Relaxed structures: C2/m Nb2Se(001) on P63mc BeO(10-10)

2 cells of Nb2Se(001) on 4 of BeO(10-10), with [1-10] along [2-42-3]; the film is strained by +2.1% and −4.0% in the plane and +1.2% along its normal. The learned potential PET-MAD placed the film on the substrate, for up to three pairs of terminations. DFT then relaxed up to 6 Å on each side of the interface, with the rest of the substrate held and the rest of the film rigid, and the same atoms of each slab alone.

The interface (56 Be, 32 Nb, 56 O and 16 Se atoms), relaxed in r2SCAN+rVV10:
160
Lattice="5.3774 4.3662 0 -5.3774 4.3662 0 0 0 48" pbc="T T F"
O -2.69 2.743 7.368
O -0.001 2.743 7.368
O 2.688 2.743 7.368
O -0.001 7.109 7.368
Be -2.69 4.226 7.591
Be -0.002 4.226 7.591
Be 2.687 4.226 7.591
Be -0.002 8.592 7.591
Be -1.345 2.197 8.003
Be 1.344 2.197 8.003
Be -1.345 6.563 8.003
Be 1.344 6.563 8.003
O -4.035 4.905 8.068
O -1.346 4.905 8.068
O 1.342 4.905 8.068
O 4.031 4.905 8.068
O -1.345 2.722 9.661
O 1.343 2.722 9.661
Be -4.033 4.351 9.692
Be -1.344 4.351 9.692
Be 1.344 4.351 9.692
Be 4.033 4.351 9.692
O -1.345 7.088 9.661
O 1.343 7.088 9.661
O 0 0.537 10.419
Be -2.689 2.193 10.413
Be 0 2.193 10.413
Be 2.688 2.193 10.413
O -2.689 4.903 10.419
O 0 4.903 10.419
O 2.689 4.903 10.419
Be 0 6.559 10.413
Be 0 0 11.974
O -2.689 2.716 11.974
O 0 2.716 11.974
O 2.689 2.716 11.974
Be -2.689 4.366 11.974
Be 0 4.366 11.974
Be 2.689 4.366 11.974
O 0 7.082 11.974
Be -1.344 2.183 12.75
Be 1.344 2.183 12.75
O -4.033 4.899 12.75
O -1.344 4.899 12.75
O 1.344 4.899 12.75
O 4.033 4.899 12.75
Be -1.344 6.549 12.75
Be 1.344 6.549 12.75
O -1.344 2.716 14.302
O 1.344 2.716 14.302
Be -4.033 4.366 14.302
Be -1.344 4.366 14.302
Be 1.344 4.366 14.302
Be 4.033 4.366 14.302
O -1.344 7.082 14.302
O 1.344 7.082 14.302
O 0 0.533 15.078
Be -2.689 2.183 15.078
Be 0 2.183 15.078
Be 2.689 2.183 15.078
O -2.689 4.899 15.078
O 0 4.899 15.078
O 2.689 4.899 15.078
Be 0 6.549 15.078
Be 0 0 16.631
O -2.689 2.716 16.631
O 0 2.716 16.631
O 2.689 2.716 16.631
Be -2.689 4.366 16.631
Be 0 4.366 16.631
Be 2.689 4.366 16.631
O 0 7.082 16.631
Be -1.344 2.183 17.407
Be 1.344 2.183 17.407
O -4.033 4.899 17.407
O -1.344 4.899 17.407
O 1.344 4.899 17.407
O 4.033 4.899 17.407
Be -1.344 6.549 17.407
Be 1.344 6.549 17.407
O -1.347 2.72 18.968
O 1.339 2.717 18.962
Be -4.03 4.377 18.967
Be -1.338 4.373 18.969
Be 1.342 4.372 18.972
Be 4.027 4.38 18.965
O -1.343 7.086 18.965
O 1.35 7.085 18.965
O -0.008 0.538 19.692
Be -0.007 2.17 19.713
O -2.667 4.901 19.717
O 2.671 4.909 19.732
Be -2.694 6.536 19.696
Be 0.01 6.542 19.704
Be 2.69 6.542 19.723
O 0.006 4.905 19.752
Be -0.004 0.02 21.32
O -2.688 2.718 21.347
O -0.01 2.741 21.321
O 2.675 2.739 21.288
O 0.017 7.082 21.305
Be -2.695 4.383 21.353
Be -0.005 4.385 21.381
Be 2.704 4.386 21.354
Be -1.354 6.5 21.812
Be -1.337 2.075 21.925
Be 1.337 2.068 21.876
O -4.04 4.923 21.89
Be 1.348 6.442 21.921
O 4.042 4.93 21.967
O 1.349 4.888 22.116
O -1.348 4.999 22.065
Se -1.172 3.133 24.438
Se 1.569 1.28 24.505
Nb 1.242 3.935 24.486
Nb -1.224 5.706 24.535
Se 1.21 6.553 24.758
Se 3.846 4.078 24.856
Nb -0.195 1.612 26.496
Nb -2.909 3.834 26.536
Nb 2.53 2.44 26.745
Nb -0.165 4.58 26.737
Nb 2.473 5.294 26.806
Nb -0.193 7.449 26.854
Nb -1.516 2.805 28.856
Nb -4.197 5.001 28.863
Nb 1.148 3.45 29.016
Nb -1.541 5.633 29.016
Nb 3.877 4.243 29.226
Nb 1.188 6.426 29.226
Se -0.207 1.716 30.85
Se -2.895 3.899 30.85
Se 2.161 4.779 31.248
Se -0.528 6.962 31.248
Nb 2.31 2.149 31.433
Nb -0.379 4.332 31.433
Nb 1.605 4.082 33.715
Nb -1.083 6.266 33.715
Se 1.752 1.456 33.899
Se -0.936 3.639 33.899
Se 4.121 4.517 34.296
Se 1.432 6.7 34.296
Nb 0.038 1.996 35.924
Nb -2.651 4.179 35.924
Nb 2.772 2.79 36.13
Nb 0.083 4.973 36.13
Nb 2.74 5.62 36.29
Nb 0.051 7.803 36.29
Nb -1.288 3.126 38.279
Nb -3.976 5.309 38.279
Nb 1.401 3.819 38.45
Nb -1.287 6.002 38.45
Nb 4.151 4.603 38.652
Nb 1.462 6.786 38.652
Se 0.02 2.037 40.344
Se -2.668 4.221 40.344
Nb 2.568 2.502 40.523
Nb -0.121 4.685 40.523
Se 2.421 5.133 40.728
Se -0.268 7.316 40.728

The strained slab of C2/m Nb2Se(001) alone (32 Nb and 16 Se atoms), relaxed in r2SCAN+rVV10:
48
Lattice="5.3774 4.3662 0 -5.3774 4.3662 0 0 0 30.24" pbc="T T F"
Se -1.219 3.324 6.946
Se -3.908 5.505 6.946
Nb 1.311 3.752 7.189
Nb -1.38 5.938 7.189
Se 3.861 4.222 7.368
Se 1.172 6.404 7.367
Nb -0.264 1.66 9.055
Nb -2.953 3.842 9.055
Nb 2.488 2.441 9.261
Nb -0.2 4.624 9.26
Nb 2.462 5.308 9.412
Nb -0.226 7.491 9.412
Nb -1.519 2.844 11.408
Nb -4.208 5.027 11.408
Nb 1.134 3.48 11.568
Nb -1.555 5.663 11.568
Nb 3.864 4.273 11.778
Nb 1.175 6.457 11.778
Se -0.22 1.747 13.402
Se -2.909 3.93 13.402
Se 2.147 4.81 13.799
Se -0.541 6.993 13.799
Nb 2.296 2.179 13.985
Nb -0.392 4.362 13.985
Nb 1.592 4.113 16.267
Nb -1.097 6.296 16.267
Se 1.739 1.486 16.45
Se -0.95 3.669 16.45
Se 4.108 4.548 16.848
Se 1.419 6.731 16.848
Nb 0.025 2.026 18.476
Nb -2.664 4.21 18.476
Nb 2.758 2.82 18.682
Nb 0.069 5.003 18.682
Nb 2.727 5.65 18.842
Nb 0.038 7.833 18.842
Nb -1.301 3.156 20.831
Nb -3.99 5.339 20.831
Nb 1.388 3.849 21.002
Nb -1.301 6.032 21.002
Nb 4.137 4.633 21.204
Nb 1.449 6.816 21.204
Se 0.007 2.068 22.896
Se -2.682 4.251 22.896
Nb 2.555 2.532 23.075
Nb -0.134 4.715 23.075
Se 2.408 5.163 23.279
Se -0.281 7.347 23.279
